Relaxed structures from a DFT study of interstitial O near the interface of amorphous HfO2 on amorphous In3GaZn2O8

They can include metastable forms and reference structures, such as a clean host or a free molecule. Learned potentials proposed many of the starting structures, and made any amorphous part.

A periodic cell (Ga10Hf40In30O161Zn20), relaxed in r2SCAN:
261
Lattice="11 0 0 0 11 0 0 0 26.6804" pbc="T T T"
In 1.722 9.283 0.249
O 4.35 5.749 0.326
O 5.062 0.034 0.494
Ga 0.85 4.118 0.72
O 3.462 8.277 0.713
In 9.618 1.881 0.913
O 10.508 5.422 0.887
Zn 5.042 1.903 1.053
O 0.385 7.828 1.127
O 7.001 5.321 1.403
Zn 6.899 7.406 1.41
O 7.407 9.675 1.461
O 8.845 7.365 1.607
In 9.61 9.412 1.763
O 0.567 2.663 1.891
In 4.869 9.527 1.935
O 0.691 10.259 1.88
In 1.861 1.009 1.993
O 1.938 5.086 1.965
In 3.647 6.529 2.096
Zn 7.201 0.454 2.228
In 8.876 5.272 2.31
O 9.221 0.437 2.409
O 3.56 2.212 2.394
Zn 5.899 4.158 2.426
Ga 0.725 6.483 2.389
O 6.409 2.313 2.463
O 9.141 3.219 2.747
O 5.373 7.63 2.737
O 3.133 10.451 2.884
Zn 3.029 3.83 3.318
O 2.103 7.367 3.286
O 4.595 5.056 3.466
O 5.78 10.743 3.511
O 10.5 5.928 3.638
In 1.545 9.287 3.644
Zn 4.245 0.892 3.788
Zn 7.712 2.494 3.919
O 10.259 9.14 3.877
In 0.006 3.462 3.972
O 0.737 1.341 4.199
O 7.875 5.651 4.211
In 9.945 0.235 4.396
In 9.186 7.407 4.571
In 5.744 6.621 4.654
O 1.854 4.04 4.794
O 7.248 8.141 4.828
O 7.984 0.74 4.872
In 6.645 9.992 5.302
O 3.491 1.432 5.427
O 7.055 3.163 5.631
O 9.811 3.722 5.635
O 3.82 6.996 5.662
O 1.858 9.426 5.697
Ga 8.103 4.704 5.842
In 1.534 1.173 6.21
In 2.603 5.348 6.24
O 4.741 9.8 6.303
O 10.573 0.181 6.391
O 6.32 5.571 6.357
O 9.83 7.907 6.474
Ga 3.34 8.558 6.513
Zn 0.153 9.228 6.625
Ga 4.301 0.536 6.822
Zn 5.517 3.661 6.848
In 7.655 1.487 6.874
O 7.502 10.412 7.185
O 5.617 1.649 7.389
O 3.833 4.28 7.476
O 8.808 5.342 7.454
O 1.024 5.647 7.509
In 10.604 4.069 7.662
O 2.824 0.444 7.878
O 0.848 2.312 7.893
Ga 9.118 7.09 7.925
O 9.044 2.426 8.045
Zn 6.354 6.11 8.171
O 2.9 8.178 8.266
O 0.519 10.089 8.316
In 10.235 0.726 8.51
O 7.521 7.611 8.733
O 6.353 4.101 8.789
Zn 1.455 6.848 9.043
In 7.107 9.736 9.103
Zn 2.146 2.009 9.344
O 10.327 7.048 9.299
Zn 5.505 1.403 9.409
In 2.965 9.96 9.448
In 4.331 4.489 9.533
O 0.869 9.439 9.55
O 5.069 10.465 9.602
O 7.369 1.154 9.693
In 8.037 3.397 9.761
O 10.086 4.246 9.802
O 5.294 6.446 9.832
O 9.14 9.983 9.771
O 4.039 2.478 9.882
O 2.694 5.663 10.2
O 10.473 1.184 10.499
Ga 10.413 8.668 10.476
O 2.39 0.528 10.736
Ga 9.838 5.891 10.812
In 7.014 7.06 11.003
O 1.062 7.524 11.035
In 3.771 7.181 11.141
O 1.669 3.019 11.152
O 8.014 5.241 11.153
O 6.654 9.095 11.159
In 8.588 0.545 11.28
O 9.112 7.61 11.466
O 3.538 9.16 11.495
In 10.635 3.003 11.598
Ga 5.182 10.135 11.597
Zn 0.809 0.314 11.786
O 8.516 2.678 11.764
In 3.579 1.959 11.932
O 4.023 4.101 12.115
In 1.993 4.86 12.075
O 5.456 0.903 12.249
O 10.806 9.671 12.209
O 10.808 5.159 12.251
O 5.413 6.759 12.554
Zn 8.057 4.198 12.904
In 1.315 8.285 12.911
O 10.857 1.466 13.131
O 8.059 10.682 13.053
In 9.128 8.793 13.23
Ga 4.968 5.103 13.285
O 2.664 6.576 13.263
O 2.641 0.996 13.574
O 5.186 9.842 13.655
O 6.395 4.093 13.795
O 1.265 3.919 13.957
O 10.68 7.449 13.989
Zn 5.852 8.038 14.003
Hf 6.364 0.413 14.222
O 7.7 7.721 14.161
Hf 10.961 5.527 14.429
Zn 3.373 10.366 14.353
O 9.155 4.587 14.46
Zn 9.799 0.73 14.679
Hf 1.211 2.029 14.671
O 2.245 8.756 14.738
O 4.339 5.278 15.043
O 5.209 1.918 15.099
O 8.094 0.441 15.397
Hf 3.154 6.948 15.388
O 0.485 10.933 15.393
O 10.451 2.441 15.644
Zn 8.295 6.666 15.593
O 4.894 7.971 15.691
Hf 5.828 3.88 15.774
O 1.495 5.879 15.875
O 2.469 2.369 16.233
O 5.864 10.742 16.173
O 9.999 5.914 16.312
O 3.118 10.714 16.304
O 7.481 2.782 16.395
O 6.95 5.429 16.41
Hf 9.248 3.833 16.47
Hf 1.362 9.726 16.673
Hf 4.346 1.196 16.852
O 7.647 7.921 17.071
Hf 5.825 8.923 17.213
Hf 7.797 0.898 17.325
O 2.522 7.812 17.329
O 4.669 3.4 17.354
O 10.809 8.278 17.379
O 0.139 4.087 17.623
Hf 0.647 6.406 17.684
O 9.492 10.669 17.661
Hf 2.022 3.306 17.918
O 9.258 2.068 18.237
O 5.949 1.263 18.315
O 8.613 4.622 18.255
Hf 9.049 8.795 18.339
Hf 7.073 6.012 18.369
O 5.307 7.378 18.437
O 4.5 9.895 18.53
O 7.237 10.021 18.525
O 1.298 10.653 18.483
O 3.368 1.871 18.675
O 2.192 5.17 18.735
O 0.909 2.115 19.136
Hf 10.494 0.55 19.231
Hf 3.583 8.141 19.339
Hf 5.239 2.993 19.438
O 5.972 4.818 19.377
Hf 10.052 3.667 19.452
O 10.678 5.861 19.521
O 8.349 7.181 19.502
O 1.47 7.707 19.744
O 10.011 9.478 20.005
Hf 5.915 10.705 20.041
Hf 2.51 0.659 20.084
O 6.837 2.438 20.494
Hf 1.528 5.771 20.649
O 4.529 1.044 20.724
O 9.831 1.926 20.707
O 3.619 6.592 20.654
O 2.731 9.689 20.724
O 8.739 4.498 20.768
O 5.117 9.057 20.931
O 0.648 0.17 21.009
O 0.5 3.98 21.042
O 4.28 3.691 21.131
Hf 9.296 6.354 21.155
Hf 0.707 9.067 21.192
O 7.364 10.693 21.373
O 2.305 1.916 21.706
O 0.102 6.98 21.895
Hf 7.473 3.489 21.986
Hf 0.327 2.131 22.074
O 8.028 7.633 22.09
Hf 4.403 5.5 22.198
O 6.414 5.219 22.375
O 2.265 5.643 22.542
Hf 4.148 2.156 22.64
Hf 3.915 9.137 22.578
Hf 8.211 9.547 22.656
O 1.966 8.569 22.821
O 10.224 9.409 22.799
O 4.191 0.037 23.104
O 8.853 5.402 23.103
O 6.183 2.37 23.249
O 8.888 2.627 23.267
O 4.804 7.37 23.276
O 4.039 4.065 23.61
O 0.615 0.676 23.721
O 0.443 3.252 23.797
Hf 7.25 6.615 23.799
Hf 1.353 6.878 23.823
O 8.615 10.941 24.246
O 7.261 8.676 24.254
O 3.216 1.85 24.543
Hf 9.739 4.205 24.515
Hf 7.518 1.723 24.674
Hf 10.506 10.264 24.684
O 6.13 0.203 24.905
O 10.923 5.923 24.895
O 3.741 9.208 24.852
O 5.753 5.798 24.991
O 2.8 6.311 25.057
Hf 4.123 0.131 25.245
O 0.58 8.515 25.237
Hf 1.185 1.905 25.264
O 8.071 3.523 25.497
O 8.38 6.325 25.506
Hf 3.875 4.327 25.58
Hf 4.481 7.392 25.584
Hf 7.275 9.908 26.061
O 10.834 0.594 26.189
O 10.618 3.154 26.177
O 9.283 9.17 26.21
O 5.314 3.152 26.311
O 2.184 3.522 26.271
Zn 6.774 4.702 26.283
Hf 10.028 7.128 26.339
O 2.379 0.335 26.49
O 6.033 8.309 26.549
O 7.916 0.983 26.631

A periodic cell (Ga10Hf40In30O161Zn20), relaxed in r2SCAN:
261
Lattice="11 0 0 0 11 0 0 0 26.6804" pbc="T T T"
In 1.722 9.283 0.249
O 4.351 5.749 0.326
O 5.062 0.034 0.495
Ga 0.85 4.117 0.72
O 3.462 8.277 0.713
In 9.618 1.881 0.912
O 10.508 5.422 0.887
Zn 5.041 1.903 1.053
O 0.386 7.828 1.127
O 7.001 5.321 1.404
Zn 6.899 7.406 1.41
O 7.407 9.674 1.462
O 8.845 7.364 1.608
In 9.61 9.411 1.763
O 0.568 2.663 1.892
In 4.869 9.527 1.935
O 0.691 10.259 1.88
In 1.861 1.009 1.994
O 1.938 5.086 1.965
In 3.647 6.529 2.096
Zn 7.201 0.453 2.228
In 8.876 5.271 2.31
O 9.221 0.437 2.408
O 3.56 2.212 2.394
Zn 5.899 4.158 2.426
Ga 0.725 6.483 2.389
O 6.409 2.313 2.462
O 9.141 3.218 2.747
O 5.373 7.629 2.738
O 3.133 10.451 2.884
Zn 3.029 3.83 3.318
O 2.103 7.366 3.287
O 4.596 5.056 3.466
O 5.78 10.743 3.51
O 10.5 5.928 3.638
In 1.546 9.287 3.644
Zn 4.244 0.892 3.788
Zn 7.712 2.494 3.918
O 10.259 9.139 3.878
In 0.006 3.462 3.972
O 0.738 1.34 4.198
O 7.876 5.651 4.21
In 9.945 0.235 4.395
In 9.186 7.407 4.57
In 5.744 6.621 4.654
O 1.854 4.039 4.794
O 7.248 8.14 4.828
O 7.984 0.74 4.871
In 6.645 9.992 5.302
O 3.491 1.431 5.428
O 7.055 3.163 5.63
O 9.811 3.721 5.635
O 3.82 6.996 5.663
O 1.858 9.425 5.697
Ga 8.103 4.704 5.842
In 1.534 1.172 6.211
In 2.604 5.347 6.24
O 4.741 9.8 6.303
O 10.572 0.181 6.39
O 6.32 5.571 6.358
O 9.831 7.906 6.473
Ga 3.34 8.557 6.513
Zn 0.152 9.229 6.622
Ga 4.302 0.535 6.823
Zn 5.517 3.66 6.847
In 7.655 1.486 6.873
O 7.502 10.412 7.184
O 5.618 1.648 7.389
O 3.834 4.279 7.476
O 8.809 5.342 7.454
O 1.024 5.646 7.509
In 10.605 4.068 7.662
O 2.825 0.443 7.879
O 0.848 2.311 7.893
Ga 9.12 7.09 7.925
O 9.044 2.426 8.045
Zn 6.355 6.111 8.171
O 2.9 8.177 8.267
O 0.518 10.089 8.313
In 10.235 0.726 8.511
O 7.522 7.61 8.734
O 6.354 4.102 8.788
Zn 1.456 6.846 9.043
In 7.108 9.735 9.102
Zn 2.146 2.009 9.344
O 10.331 7.047 9.3
Zn 5.506 1.402 9.409
In 2.966 9.959 9.45
In 4.332 4.488 9.532
O 0.87 9.443 9.549
O 5.071 10.464 9.602
O 7.37 1.155 9.693
In 8.037 3.396 9.761
O 10.085 4.245 9.802
O 5.293 6.447 9.831
O 9.141 9.983 9.771
O 4.04 2.478 9.883
O 2.693 5.66 10.199
O 10.472 1.185 10.499
Ga 10.415 8.669 10.476
O 2.391 0.528 10.737
Ga 9.837 5.89 10.811
In 7.012 7.059 11.004
O 1.071 7.529 11.033
In 3.767 7.181 11.139
O 1.668 3.018 11.152
O 8.013 5.241 11.153
O 6.657 9.095 11.159
In 8.588 0.544 11.28
O 9.114 7.609 11.463
O 3.541 9.161 11.495
In 10.635 3.003 11.599
Ga 5.185 10.134 11.597
Zn 0.809 0.314 11.786
O 8.516 2.677 11.765
In 3.58 1.958 11.933
O 4.023 4.1 12.116
In 1.994 4.858 12.075
O 5.457 0.902 12.249
O 10.809 5.16 12.249
O 10.805 9.67 12.209
O 5.41 6.76 12.552
Zn 8.057 4.198 12.905
In 1.314 8.285 12.913
O 10.858 1.464 13.132
O 8.06 10.681 13.053
In 9.127 8.792 13.228
Ga 4.968 5.104 13.285
O 2.661 6.575 13.265
O 2.642 0.996 13.574
O 5.187 9.842 13.655
O 6.395 4.094 13.795
O 1.263 3.918 13.956
O 10.679 7.449 13.988
Zn 5.851 8.037 14.003
Hf 6.365 0.413 14.223
O 7.699 7.716 14.156
Hf 10.961 5.526 14.429
Zn 3.374 10.366 14.354
O 9.156 4.585 14.459
Zn 9.8 0.728 14.679
Hf 1.211 2.028 14.672
O 2.246 8.756 14.739
O 4.339 5.278 15.043
O 5.209 1.918 15.098
O 8.094 0.439 15.397
Hf 3.153 6.947 15.389
O 0.486 10.932 15.393
O 10.452 2.439 15.645
Zn 8.296 6.666 15.593
O 4.894 7.97 15.691
Hf 5.829 3.88 15.774
O 1.495 5.878 15.875
O 2.469 2.369 16.233
O 5.864 10.743 16.173
O 9.998 5.914 16.311
O 3.118 10.714 16.304
O 7.482 2.781 16.394
O 6.95 5.429 16.41
Hf 9.248 3.832 16.469
Hf 1.363 9.726 16.673
Hf 4.346 1.197 16.852
O 7.647 7.922 17.07
Hf 5.825 8.923 17.214
Hf 7.797 0.898 17.325
O 2.522 7.812 17.329
O 4.669 3.399 17.354
O 10.809 8.277 17.379
O 0.139 4.087 17.623
Hf 0.646 6.405 17.684
O 9.493 10.669 17.661
Hf 2.022 3.305 17.918
O 9.258 2.068 18.238
O 5.949 1.262 18.316
O 8.613 4.622 18.254
Hf 9.049 8.794 18.339
Hf 7.073 6.012 18.369
O 5.308 7.378 18.437
O 4.5 9.894 18.53
O 7.237 10.02 18.525
O 1.298 10.653 18.483
O 3.368 1.871 18.675
O 2.192 5.169 18.735
O 0.908 2.115 19.136
Hf 10.493 0.55 19.232
Hf 3.583 8.14 19.339
Hf 5.239 2.993 19.439
O 5.972 4.818 19.377
Hf 10.052 3.667 19.452
O 10.678 5.86 19.521
O 8.349 7.181 19.502
O 1.47 7.707 19.744
O 10.011 9.478 20.005
Hf 5.915 10.704 20.041
Hf 2.51 0.659 20.084
O 6.836 2.438 20.495
Hf 1.528 5.771 20.65
O 4.529 1.044 20.724
O 9.831 1.926 20.707
O 3.619 6.592 20.655
O 2.731 9.689 20.724
O 8.738 4.498 20.768
O 5.117 9.056 20.931
O 0.648 0.17 21.009
O 0.5 3.98 21.043
O 4.28 3.691 21.132
Hf 9.296 6.354 21.155
Hf 0.707 9.067 21.193
O 7.364 10.693 21.373
O 2.305 1.916 21.706
O 0.102 6.98 21.896
Hf 7.473 3.489 21.987
Hf 0.328 2.131 22.074
O 8.028 7.632 22.09
Hf 4.403 5.5 22.198
O 6.413 5.219 22.375
O 2.264 5.642 22.542
Hf 4.148 2.156 22.64
Hf 3.915 9.137 22.578
Hf 8.211 9.546 22.656
O 1.966 8.568 22.821
O 10.224 9.408 22.799
O 4.191 0.037 23.104
O 8.853 5.4 23.103
O 6.183 2.37 23.25
O 8.888 2.627 23.268
O 4.803 7.37 23.276
O 4.038 4.065 23.611
O 0.615 0.676 23.721
O 0.443 3.251 23.797
Hf 7.25 6.614 23.799
Hf 1.353 6.877 23.823
O 8.615 10.941 24.247
O 7.261 8.676 24.254
O 3.216 1.849 24.544
Hf 9.739 4.204 24.516
Hf 7.519 1.722 24.675
Hf 10.506 10.264 24.684
O 6.13 0.202 24.905
O 10.923 5.922 24.895
O 3.74 9.208 24.853
O 5.752 5.798 24.992
O 2.799 6.311 25.058
Hf 4.123 0.13 25.245
O 0.58 8.515 25.237
Hf 1.185 1.904 25.264
O 8.072 3.522 25.498
O 8.381 6.324 25.506
Hf 3.875 4.327 25.58
Hf 4.481 7.391 25.584
Hf 7.275 9.907 26.062
O 10.834 0.593 26.189
O 10.619 3.153 26.178
O 9.283 9.169 26.21
O 5.314 3.152 26.312
O 2.184 3.522 26.271
Zn 6.774 4.702 26.283
Hf 10.029 7.128 26.339
O 2.379 0.335 26.491
O 6.032 8.308 26.55
O 7.916 0.982 26.632

A periodic cell (Ga10Hf40In30O161Zn20), relaxed in r2SCAN:
261
Lattice="11 0 0 0 11 0 0 0 26.6804" pbc="T T T"
O 4.36 5.734 0.32
In 1.731 9.259 0.255
O 5.08 0.022 0.5
Ga 0.854 4.087 0.737
O 3.475 8.263 0.713
In 9.646 1.838 0.943
O 10.515 5.399 0.884
Zn 5.09 1.894 1.059
O 0.393 7.808 1.138
O 7.007 5.301 1.41
Zn 6.911 7.388 1.425
O 7.425 9.661 1.472
O 8.857 7.347 1.636
In 9.631 9.393 1.789
In 1.912 0.976 1.948
O 0.6 2.62 1.913
In 4.893 9.511 1.937
O 0.719 10.236 1.898
O 1.947 5.066 1.966
In 3.657 6.509 2.092
Zn 7.234 0.434 2.254
In 8.887 5.234 2.303
O 3.588 2.194 2.388
Ga 0.736 6.461 2.4
O 9.25 0.406 2.459
O 6.439 2.297 2.482
Zn 5.932 4.142 2.474
O 5.375 7.61 2.74
O 9.164 3.186 2.752
O 3.158 10.435 2.894
Zn 3.036 3.806 3.309
O 2.117 7.344 3.289
O 4.598 5.038 3.471
O 5.805 10.731 3.518
O 10.507 5.887 3.634
In 1.581 9.269 3.667
Zn 4.271 0.884 3.79
Zn 7.751 2.458 3.944
O 10.287 9.105 3.91
In 0.009 3.426 3.996
O 7.866 5.596 4.204
O 0.702 1.317 4.289
In 9.966 0.17 4.486
In 9.173 7.357 4.544
In 5.735 6.595 4.663
O 1.865 4.006 4.788
O 7.244 8.111 4.795
O 8.021 0.708 4.911
In 6.657 9.958 5.303
O 3.508 1.409 5.427
O 7.048 3.12 5.642
O 9.806 3.693 5.649
O 3.824 6.965 5.691
O 1.876 9.36 5.728
Ga 8.093 4.664 5.849
In 1.561 1.16 6.247
In 2.598 5.312 6.239
O 4.755 9.772 6.293
O 6.316 5.539 6.36
O 9.793 7.794 6.449
O 10.657 0.034 6.524
Ga 3.37 8.528 6.554
Zn 0.163 9.103 6.608
Ga 4.313 0.502 6.82
In 7.649 1.456 6.909
Zn 5.509 3.633 6.868
O 7.489 10.377 7.186
O 5.612 1.625 7.403
O 3.824 4.26 7.493
O 8.764 5.26 7.491
O 1.008 5.61 7.493
In 10.583 4.024 7.695
O 2.837 0.418 7.873
O 0.855 2.289 7.917
Ga 9.122 7.01 7.935
O 9.068 2.347 8.059
Zn 6.372 6.066 8.181
O 2.976 8.172 8.323
O 0.269 8.949 8.537
In 10.287 0.648 8.552
O 7.532 7.582 8.742
O 6.332 4.074 8.809
Zn 1.427 6.87 8.977
In 7.092 9.711 9.096
O 0.797 10.197 9.103
O 10.302 6.847 9.331
Zn 5.469 1.384 9.414
Zn 2.14 2.001 9.369
In 2.913 9.939 9.492
In 4.302 4.492 9.55
O 5.053 10.448 9.609
O 7.334 1.156 9.713
O 9.134 10.015 9.742
In 8.012 3.333 9.769
O 10.03 4.159 9.834
O 5.286 6.433 9.826
O 4.017 2.476 9.893
O 2.641 5.691 10.214
Ga 10.429 8.665 10.33
O 10.434 1.22 10.527
O 2.386 0.521 10.774
Ga 9.756 5.826 10.811
O 1.198 7.94 10.781
In 7.004 7.064 11.004
In 3.758 7.215 11.083
O 1.657 3.002 11.175
O 7.963 5.227 11.183
O 6.68 9.108 11.162
In 8.571 0.541 11.288
O 9.128 7.623 11.4
O 3.574 9.179 11.534
In 10.614 3.011 11.634
Ga 5.203 10.149 11.599
Zn 0.775 0.339 11.779
O 8.488 2.665 11.805
In 3.582 1.957 11.948
O 4.043 4.11 12.094
In 2.013 4.831 12.087
O 10.766 9.697 12.129
O 10.839 5.215 12.213
O 5.463 0.918 12.254
O 5.385 6.789 12.539
In 1.308 8.343 12.819
Zn 8.037 4.185 12.925
O 8.056 10.688 13.068
O 10.856 1.47 13.151
O 2.585 6.608 13.202
In 9.115 8.791 13.158
Ga 4.973 5.129 13.268
O 2.656 1.026 13.602
O 5.206 9.861 13.666
O 6.38 4.115 13.812
O 10.694 7.49 13.921
O 1.241 3.932 13.955
Zn 5.856 8.051 13.999
O 7.703 7.7 14.111
Hf 6.366 0.438 14.228
Zn 3.381 10.377 14.343
O 9.178 4.6 14.437
Hf 10.969 5.574 14.399
Zn 9.796 0.726 14.686
Hf 1.203 2.038 14.683
O 2.236 8.784 14.684
O 4.311 5.313 15.01
O 5.207 1.944 15.112
O 8.088 0.477 15.405
Hf 3.133 6.995 15.352
O 0.488 10.952 15.399
Zn 8.289 6.698 15.586
O 10.442 2.444 15.657
O 4.886 7.992 15.684
Hf 5.809 3.913 15.783
O 1.49 5.913 15.849
O 2.466 2.38 16.24
O 5.862 10.766 16.178
O 10.001 5.948 16.282
O 3.123 10.721 16.3
O 7.475 2.825 16.4
Hf 9.257 3.86 16.448
O 6.931 5.468 16.404
Hf 1.367 9.744 16.675
Hf 4.339 1.212 16.852
O 7.647 7.953 17.06
Hf 5.82 8.944 17.207
Hf 7.793 0.933 17.329
O 2.511 7.836 17.301
O 4.642 3.431 17.361
O 10.806 8.298 17.38
O 0.148 4.116 17.608
Hf 0.65 6.426 17.668
O 9.487 10.696 17.665
Hf 2.034 3.327 17.92
O 9.254 2.094 18.244
O 8.626 4.657 18.234
O 5.945 1.287 18.315
Hf 9.048 8.819 18.338
Hf 7.077 6.033 18.364
O 5.309 7.399 18.435
O 4.498 9.914 18.532
O 7.233 10.043 18.528
O 1.298 10.675 18.482
O 3.368 1.885 18.681
O 2.195 5.197 18.728
O 0.906 2.142 19.133
Hf 10.494 0.573 19.231
Hf 5.241 3.01 19.441
Hf 10.058 3.69 19.44
O 5.982 4.831 19.37
Hf 3.596 8.158 19.352
O 10.684 5.881 19.514
O 8.352 7.203 19.5
O 1.482 7.728 19.743
O 10.016 9.496 20.004
Hf 5.915 10.715 20.043
Hf 2.51 0.675 20.089
O 6.836 2.446 20.501
Hf 1.534 5.789 20.644
O 4.528 1.052 20.729
O 9.83 1.949 20.708
O 3.627 6.603 20.658
O 2.73 9.709 20.733
O 8.733 4.512 20.752
O 5.108 9.058 20.921
O 0.645 0.19 21.01
O 0.5 3.999 21.042
O 4.281 3.699 21.132
Hf 9.303 6.362 21.147
Hf 0.709 9.082 21.194
O 7.351 10.685 21.391
O 2.307 1.928 21.716
O 0.109 6.99 21.891
Hf 7.494 3.487 21.991
Hf 0.325 2.148 22.076
O 8.036 7.629 22.096
Hf 4.41 5.503 22.201
O 6.422 5.212 22.38
O 2.272 5.645 22.537
Hf 4.157 2.158 22.642
Hf 3.919 9.139 22.583
Hf 8.213 9.543 22.668
O 1.97 8.574 22.825
O 10.228 9.408 22.801
O 4.205 0.038 23.108
O 8.867 5.388 23.101
O 6.197 2.369 23.254
O 8.906 2.62 23.277
O 4.81 7.372 23.275
O 4.045 4.065 23.612
O 0.612 0.676 23.723
O 0.451 3.255 23.809
Hf 7.267 6.601 23.803
Hf 1.362 6.876 23.822
O 7.274 8.664 24.268
O 8.626 10.932 24.26
O 3.223 1.845 24.547
Hf 9.744 4.205 24.533
Hf 7.53 1.719 24.683
Hf 10.515 10.255 24.691
O 6.147 0.195 24.913
O 10.936 5.919 24.898
O 3.758 9.206 24.855
O 5.767 5.796 24.992
O 2.81 6.309 25.055
Hf 4.141 0.128 25.248
O 0.591 8.506 25.243
Hf 1.19 1.898 25.261
O 8.072 3.52 25.499
O 8.4 6.305 25.51
Hf 3.877 4.314 25.582
Hf 4.495 7.384 25.584
Hf 7.29 9.899 26.076
O 10.859 0.571 26.202
O 10.623 3.127 26.193
O 9.297 9.155 26.224
O 5.322 3.134 26.302
O 2.19 3.508 26.279
Zn 6.766 4.687 26.292
Hf 10.042 7.116 26.347
O 2.398 0.318 26.495
O 7.937 0.972 26.645
O 6.044 8.298 26.564
